Relaxed surfaces of Hf4BN2 (C2/m)

Miller indices refer to the conventional cell with roughly a = 10.8 Å, b = 3.3 Å, c = 5.6 Å, beta = 100.0°. A slab's termination, or an adsorbate's site, needn't be the most stable one. Unless it was free, the lattice is the bulk crystal's, which may come from another functional.

A (31-1) slab (4 B, 16 Hf and 8 N atoms), relaxed in RPBE:
28
Lattice="6.5309 0 0 3.1937 6.6399 0 0 0 22.1452" pbc="T T F"
B 8.131 4.988 7.395
N 1.606 1.7 7.537
N 4.878 1.669 7.519
Hf 3.298 0.091 7.631
Hf 6.455 0.12 7.68
Hf 6.543 3.225 7.711
Hf 3.187 3.279 7.718
B 3.255 0.004 9.876
Hf 1.62 1.697 9.939
Hf 4.867 1.713 9.912
N 3.202 3.306 9.901
N 6.49 3.343 9.911
Hf 8.081 4.954 9.896
Hf 4.871 4.908 9.966
Hf 6.487 3.328 12.249
Hf 3.166 3.374 12.18
N 8.078 4.938 12.234
N 4.835 4.976 12.244
Hf 3.17 6.568 12.233
Hf 6.417 6.585 12.207
B 1.588 1.637 12.27
Hf 4.85 5.003 14.427
Hf 8.025 5.057 14.435
Hf 4.92 1.522 14.465
Hf 1.545 1.55 14.514
N 6.431 6.581 14.609
N 9.69 6.613 14.626
B 6.437 3.293 14.75

A (31-1) slab with H added as an adsorbate (4 B, 1 H, 16 Hf and 8 N atoms), relaxed in RPBE with the first 14 atoms held:
29
Lattice="6.5309 0 0 3.1937 6.6399 0 0 0 22.1452" pbc="T T F"
B 8.131 4.988 6.145
N 1.606 1.7 6.287
N 4.878 1.669 6.269
Hf 3.298 0.091 6.381
Hf 6.455 0.12 6.43
Hf 6.543 3.225 6.461
Hf 3.187 3.279 6.468
B 3.255 0.004 8.626
Hf 8.081 4.954 8.646
Hf 1.62 1.697 8.689
Hf 4.867 1.713 8.662
N 3.202 3.306 8.651
N 6.49 3.343 8.661
Hf 4.871 4.908 8.716
Hf 3.175 3.356 10.91
B 1.592 1.635 11.019
Hf 6.488 3.32 10.988
N 8.079 4.934 10.981
N 4.832 4.972 10.993
Hf 3.172 6.571 10.975
Hf 6.416 6.583 10.953
H 3.135 3.522 13.121
Hf 4.949 1.477 13.207
Hf 4.864 5.02 13.169
Hf 8.005 5.055 13.177
Hf 1.527 1.532 13.264
N 3.166 6.578 13.382
N 6.431 6.595 13.372
B 6.426 3.28 13.534

A (31-1) slab with H added as an adsorbate (4 B, 1 H, 16 Hf and 8 N atoms), relaxed in RPBE with the first 14 atoms held:
29
Lattice="6.5309 0 0 3.1937 6.6399 0 0 0 22.1452" pbc="T T F"
B 8.131 4.988 6.145
N 1.606 1.7 6.287
N 4.878 1.669 6.269
Hf 3.298 0.091 6.381
Hf 6.455 0.12 6.43
Hf 6.543 3.225 6.461
Hf 3.187 3.279 6.468
B 3.255 0.004 8.626
Hf 8.081 4.954 8.646
Hf 1.62 1.697 8.689
Hf 4.867 1.713 8.662
N 3.202 3.306 8.651
N 6.49 3.343 8.661
Hf 4.871 4.908 8.716
Hf 3.179 3.361 10.933
Hf 6.421 6.584 10.949
B 1.591 1.64 11.025
Hf 6.491 3.332 10.983
N 8.079 4.935 10.977
N 4.844 4.98 10.985
Hf 3.172 6.571 10.977
Hf 4.946 1.485 13.194
Hf 4.864 5.018 13.16
Hf 8.051 5.057 13.178
Hf 1.58 1.522 13.267
N 6.468 6.585 13.334
N 3.197 6.582 13.361
B 6.481 3.285 13.581
H 5.414 3.287 14.33

A (31-1) slab with H added as an adsorbate (4 B, 1 H, 16 Hf and 8 N atoms), relaxed in RPBE with the first 14 atoms held:
29
Lattice="6.5309 0 0 3.1937 6.6399 0 0 0 22.1452" pbc="T T F"
B 8.131 4.988 6.145
N 1.606 1.7 6.287
N 4.878 1.669 6.269
Hf 3.298 0.091 6.381
Hf 6.455 0.12 6.43
Hf 6.543 3.225 6.461
Hf 3.187 3.279 6.468
B 3.255 0.004 8.626
Hf 8.081 4.954 8.646
Hf 1.62 1.697 8.689
Hf 4.867 1.713 8.662
N 3.202 3.306 8.651
N 6.49 3.343 8.661
Hf 4.871 4.908 8.716
Hf 3.174 3.367 10.908
B 1.592 1.638 11.047
Hf 6.485 3.305 10.997
N 8.073 4.931 10.975
N 4.843 4.969 11
Hf 3.18 6.564 11.011
Hf 6.42 6.596 10.959
Hf 4.852 4.983 13.164
Hf 8.025 5.038 13.152
Hf 1.597 1.543 13.334
N 6.432 6.47 13.269
Hf 4.868 1.521 13.351
N 9.692 6.584 13.407
B 6.439 3.277 13.514
H 3.266 2.137 14.446
